Relaxed surfaces of Cs3Cu3Bi2O6 (R-3m)

Miller indices refer to the conventional cell with roughly a = 6.4 Å, c = 25.5 Å. A slab's termination, or an adsorbate's site, needn't be the most stable one. Unless it was free, the lattice is the bulk crystal's, which may come from another functional.

A (0001) slab (8 Bi, 12 Cs, 12 Cu and 24 O atoms), relaxed in r2SCAN with the first 22 atoms held:
56
Lattice="6.6964 0 0 0 11.5986 0 0 0 33.2125" pbc="T T F"
O 0 1.826 14.206
Cs 3.348 1.933 14.19
O 1.767 4.886 14.206
O 4.93 4.886 14.206
O 3.348 7.626 14.206
Cs 0 7.732 14.19
O 1.582 10.685 14.206
O 5.115 10.685 14.206
Bi 0 0 15.132
Bi 3.348 5.799 15.132
Cs 0 3.866 16.606
Cs 3.348 9.665 16.606
Bi 3.348 1.933 18.081
Bi 0 7.732 18.081
Cs 0 0 19.023
O 3.348 0.107 19.007
O 1.767 2.846 19.007
O 4.93 2.846 19.007
Cs 3.348 5.799 19.023
O 0 5.906 19.007
O 1.582 8.646 19.007
O 5.115 8.646 19.007
Cs 0 0 8.819
Bi 0 3.921 9.611
Bi 3.348 9.589 9.633
Cs 3.348 2.263 10.484
Cs 0 7.568 10.457
O 0 2.097 10.586
O 1.553 4.774 10.606
O 5.144 4.774 10.606
O 3.348 7.822 10.609
O 1.79 10.524 10.593
O 4.907 10.524 10.593
Cu 0 1.99 12.402
Cu 1.624 4.827 12.409
Cu 5.072 4.827 12.409
Cu 3.348 7.746 12.406
Cu 1.708 10.595 12.404
Cu 4.988 10.595 12.404
Cu 1.64 2.937 20.808
Cu 5.056 2.937 20.808
Cu 0 5.786 20.806
Cu 1.724 8.705 20.804
Cu 4.973 8.705 20.804
Cu 3.348 11.542 20.81
O 1.558 3.008 22.619
O 5.138 3.008 22.619
O 0 5.71 22.603
O 1.795 8.757 22.606
O 4.901 8.757 22.606
O 3.348 11.434 22.626
Cs 0 11.269 22.729
Cs 3.348 5.964 22.756
Bi 0 3.943 23.58
Bi 3.348 9.611 23.601
Cs 3.348 1.933 24.394

A (0001) slab (4 Bi, 6 Cs, 6 Cu and 12 O atoms), relaxed in r2SCAN with the first 11 atoms held:
28
Lattice="6.6964 0 0 -3.3482 5.7993 0 0 0 31.7381" pbc="T T F"
O 0 1.826 14.206
Cs 3.348 1.933 14.19
O -1.767 4.886 14.206
O 1.767 4.886 14.206
Bi 0 0 15.132
Cs 0 3.866 16.606
Bi 3.348 1.933 18.081
Cs 0 0 19.023
O 3.348 0.107 19.007
O 1.767 2.846 19.007
O 4.93 2.846 19.007
Cs 0 0 8.685
Bi 0 3.866 9.607
Cs 3.348 1.933 10.574
O 0 2.064 10.593
O -1.561 4.767 10.593
O 1.561 4.767 10.593
Cu 0 1.983 12.411
Cu -1.631 4.808 12.411
Cu 1.631 4.808 12.411
Cu -1.644 2.917 20.812
Cu 1.644 2.917 20.812
Cu 0 5.764 20.812
O -1.547 2.973 22.587
O 1.547 2.973 22.587
O 0 5.652 22.587
Cs 0 0 22.952
Bi 0 3.866 23.587
